Relaxed structures from a DFT study of these cases:
- a 2-atom Ag cluster on Ag(111)
- a single Ag adatom on Ag(111)
- a 3-atom Ag cluster on Ag(111)
- a 4-atom Ag cluster on Ag(111)
- a 5-atom Ag cluster on Ag(111)
- a 6-atom Ag cluster on Ag(111)

They can include metastable forms and reference structures, such as a clean host or a free molecule. Learned potentials proposed many of the starting structures, and made any amorphous part.

A slab (Ag70), relaxed in PBEsol with the first 32 atoms held:
70
Lattice="11.467 0 0 5.7335 9.9307 0 0 0 25.4569" pbc="T T F"
Ag 1.433 0.827 1.989
Ag 4.3 0.827 1.989
Ag 7.167 0.827 1.989
Ag 10.034 0.827 1.989
Ag 2.867 3.31 1.989
Ag 5.734 3.31 1.989
Ag 8.601 3.31 1.989
Ag 11.467 3.31 1.989
Ag 4.3 5.793 1.989
Ag 7.167 5.793 1.989
Ag 10.034 5.793 1.989
Ag 12.901 5.793 1.989
Ag 5.734 8.275 1.989
Ag 8.601 8.275 1.989
Ag 11.467 8.275 1.989
Ag 14.333 8.275 1.989
Ag 2.867 1.655 4.33
Ag 5.734 1.655 4.33
Ag 8.601 1.655 4.33
Ag 11.467 1.655 4.33
Ag 4.3 4.138 4.33
Ag 7.167 4.138 4.33
Ag 10.034 4.138 4.33
Ag 12.901 4.138 4.33
Ag 5.734 6.621 4.33
Ag 8.601 6.621 4.33
Ag 11.467 6.621 4.33
Ag 14.333 6.621 4.33
Ag 7.167 9.103 4.33
Ag 10.034 9.103 4.33
Ag 12.9 9.103 4.33
Ag 15.767 9.103 4.33
Ag 5.726 -0.001 6.634
Ag 1.442 2.482 6.641
Ag 4.296 2.476 6.634
Ag 7.186 2.493 6.583
Ag 10.04 2.477 6.643
Ag 5.722 4.993 6.613
Ag 8.599 4.973 6.643
Ag 7.159 7.449 6.642
Ag 10.037 7.456 6.641
Ag 5.73 9.923 6.641
Ag 8.594 9.927 6.623
Ag 14.352 9.906 6.614
Ag 2.869 4.957 6.655
Ag 11.468 4.966 6.657
Ag 15.739 7.431 6.674
Ag 12.894 7.454 6.655
Ag 7.225 0.866 8.828
Ag 5.796 3.341 8.828
Ag 4.299 0.827 8.94
Ag 1.386 0.794 8.951
Ag 10.026 0.824 8.985
Ag 2.842 3.323 8.988
Ag 8.664 3.347 8.961
Ag 11.486 3.305 8.97
Ag 7.161 5.788 8.985
Ag 10.039 5.811 8.971
Ag 12.908 5.797 8.972
Ag 11.466 8.247 8.989
Ag 5.695 8.253 8.954
Ag 8.548 8.251 8.952
Ag 4.297 5.767 9.052
Ag 14.31 8.285 9.053
Ag 7.144 2.469 11.082
Ag 2.78 1.571 11.16
Ag 4.555 3.715 11.172
Ag 9.918 9.07 11.16
Ag 12.662 9.535 11.173
Ag 5.154 1.32 12.463
